Relaxed crystal structures

BaNi(SeO4)2 (R-3), relaxed in r2SCAN+U:
{"group": "R-3", "cell": {"a": 5.002, "c": 22.605}, "sites": [["Ba", "3a", 0, 0, 0], ["Ni", "3b", 0, 0, 0.5], ["Se", "6c", 0, 0, 0.2403], ["O", "6c", 0, 0, 0.3135], ["O", "18f", 0.0096, 0.3551, 0.8875]]}

Ba2NiSeO6 (R-3m), relaxed in r2SCAN+U:
{"group": "R-3m", "cell": {"a": 5.703, "c": 27.974}, "sites": [["Ba", "6c", 0, 0, 0.2133], ["Ba", "6c", 0, 0, 0.3738], ["Ni", "6c", 0, 0, 0.0927], ["Se", "3a", 0, 0, 0], ["Se", "3b", 0, 0, 0.5], ["O", "18h", 0.8535, 0.1465, 0.0391], ["O", "18h", 0.1828, 0.8172, 0.1289]]}

Ba2NiSeO6 (P63mc), relaxed in r2SCAN+U:
{"group": "P6_3mc", "cell": {"a": 5.696, "c": 9.414}, "sites": [["Ba", "2a", 0, 0, 0.015], ["Ba", "2b", "1/3", "2/3", 0.7631], ["Ni", "2b", "1/3", "2/3", 0.1214], ["Se", "2b", "1/3", "2/3", 0.3963], ["O", "6c", 0.1867, 0.8133, 0.2773], ["O", "6c", 0.5155, 0.4845, 0.0055]]}

Ba2NiSeO6 (R-3m), relaxed in r2SCAN+U:
{"group": "R-3m", "cell": {"a": 5.659, "c": 28.741}, "sites": [["Ba", "6c", 0, 0, 0.2098], ["Ba", "6c", 0, 0, 0.3761], ["Se", "6c", 0, 0, 0.0898], ["Ni", "3a", 0, 0, 0], ["Ni", "3b", 0, 0, 0.5], ["O", "18h", 0.8526, 0.1474, 0.0502], ["O", "18h", 0.1548, 0.8452, 0.1244]]}

Ba3Ni2SeO9 (R3m), relaxed in r2SCAN+U:
{"group": "R3m", "cell": {"a": 5.7, "c": 21.209}, "sites": [["Ba", "3a", 0, 0, 0.498], ["Ba", "3a", 0, 0, 0.7269], ["Ba", "3a", 0, 0, 0.2969], ["Ni", "3a", 0, 0, 0.1301], ["Ni", "3a", 0, 0, 0.0137], ["Se", "3a", 0, 0, 0.8939], ["O", "9b", 0.1506, 0.8494, 0.0656], ["O", "9b", 0.8175, 0.1825, 0.1831], ["O", "9b", 0.8577, 0.1423, 0.9523]]}

Ni6O7 (P-1), relaxed in r2SCAN+U:
{"group": "P-1", "cell": {"a": 5.088, "b": 5.079, "c": 5.018, "alpha": 100.53, "beta": 98.48, "gamma": 99.39}, "sites": [["Ni", "2i", 0.8605, 0.4358, 0.724], ["Ni", "2i", 0.727, 0.8622, 0.4303], ["Ni", "2i", 0.4296, 0.7252, 0.8574], ["O", "2i", 0.3854, 0.9289, 0.2231], ["O", "2i", 0.2248, 0.3903, 0.9236], ["O", "2i", 0.928, 0.2291, 0.3858], ["O", "1h", 0.5, 0.5, 0.5]]}

Ba3Ni2SeO9 (P3m1), relaxed in r2SCAN+U:
{"group": "P3m1", "cell": {"a": 5.694, "c": 14.202}, "sites": [["Ba", "1a", 0, 0, 0.0198], ["Ba", "1c", "2/3", "1/3", 0.1723], ["Ba", "1a", 0, 0, 0.3463], ["Ba", "1b", "1/3", "2/3", 0.5029], ["Ba", "1a", 0, 0, 0.6461], ["Ba", "1b", "1/3", "2/3", 0.8177], ["Ni", "1b", "1/3", "2/3", 0.0711], ["Ni", "1c", "2/3", "1/3", 0.4054], ["Ni", "1c", "2/3", "1/3", 0.5786], ["Ni", "1c", "2/3", "1/3", 0.7498], ["Se", "1b", "1/3", "2/3", 0.2537], ["Se", "1c", "2/3", "1/3", 0.9268], ["O", "3d", 0.5152, 0.4848, -0.0069], ["O", "3d", 0.1866, 0.8134, 0.1717], ["O", "3d", 0.484, 0.516, 0.3238], ["O", "3d", 0.8176, 0.1824, 0.5008], ["O", "3d", 0.5213, 0.4787, 0.6682], ["O", "3d", 0.8087, 0.1913, 0.8405]]}

Ba2NiSeO6 (P63mc), relaxed in HSE06:
{"group": "P6_3mc", "cell": {"a": 5.698, "c": 9.391}, "sites": [["Ba", "2a", 0, 0, 0.015], ["Ba", "2b", "1/3", "2/3", 0.7666], ["Ni", "2b", "1/3", "2/3", 0.1265], ["Se", "2b", "1/3", "2/3", 0.4012], ["O", "6c", 0.1883, 0.8117, 0.2833], ["O", "6c", 0.5169, 0.4831, 0.0099]]}

BaNi(SeO3)2 (R-3), relaxed in r2SCAN+U:
{"group": "R-3", "cell": {"a": 5.395, "c": 17.517}, "sites": [["Ba", "3b", 0, 0, 0.5], ["Ni", "3a", 0, 0, 0], ["Se", "6c", 0, 0, 0.3005], ["O", "18f", 0.8788, 0.223, 0.0752]]}
